Computed properties of Li8SrCaBi4 (P2/m)

Li8SrCaBi4 was built from Li4SrBi2 (R-3m; itself a constructed crystal) by replacing 50% of the Sr by Ca in an ordered pattern.

Structure relaxed by PBEsol in the program GPAW. Also run on that structure: the hybrid HSE06 (VASP). Relaxed separately: the machine-learned potential MACE-MPA-0.

Computing times, on virtual CPUs of a shared Intel Xeon server
Method | k-points | One run
PBEsol (GPAW) | 5×3×3 | 3 min on 2 CPUs
HSE06 (VASP) | 3×2×2 | not given
DD-RSH-CAM (VASP) | 3×2×2 | not given
MACE-MPA-0 | n/a | under 1 s on 1 CPU
One run is the wall time to compute the 14-atom cell from scratch, at fixed geometry with those k-points, plus any analysis of its bands, orbitals and charges, which differs between methods. One run of DD-RSH-CAM (VASP) leaves out the run for its permittivity.

Spin-orbit coupling is left out of the properties listed below, though the crystal holds Bi. Optical values are for the mean permittivity over polarisations, from direct transitions, broadened by 0.1 eV or more, and lack excitons, local fields and phonons. They have a k-mesh of their own (8×4×4), which can leave them a few per cent off. For HSE06 they come from the transitions of PBEsol, all moved by the difference between the direct gaps, which can jump by a few tenths of an eV where that gap changes its k-point or its bands. The onset of absorption is not the band gap. In tests on known crystals, it was typically 23% too low in PBEsol and 8% too low in r2SCAN, but 9% too high with the hybrid HSE06. In tests on transparent crystals, the index at 589 nm was typically 11% too high in PBEsol and 6% too high in r2SCAN, and 3 or 4% off with the hybrid HSE06.

Monoclinic, P2/m (No. 10), with a = 8.255 Å, b = 4.768 Å, c = 8.753 Å, β = 108.3°
Li 2m (0.133, 0, 0.406), 2n (0.360, 1/2, 0.588), 2n (0.073, 1/2, 0.719), 2m (0.426, 0, 0.282)
Ca 1a (0, 0, 0)
Sr 1e (1/2, 1/2, 0)
Bi 2m (0.751, 0, 0.248), 2n (0.244, 1/2, 0.242)

Property | PBEsol | HSE06 | MACE-MPA-0
Band gap (eV) | 0.42 | 0.89 | n/a
Formation energy (eV/atom) | −0.678 | n/a | −0.642
Volume per atom (Å³) | 23.36 | n/a | 23.79
Onset of strong absorption (10 per μm), in eV | 1.67 | 2.09 | n/a
Reflectance at 589 nm (%) | 49.5 | 40.8 | n/a
Refractive index at 589 nm | 4.63 | 4.48 | n/a

In PBEsol the gap is nearly direct in this ordered cell; the valence edge is mainly Bi p. r2SCAN in the program VASP has no result, as its relaxation didn't settle in 14 steps.

At 0 K, PBEsol finds no imaginary vibration at the zone centre. Its PBEsol energy of mixing from Li4SrBi2 and Li4CaBi2 in the R-3m structure is +3 meV/atom.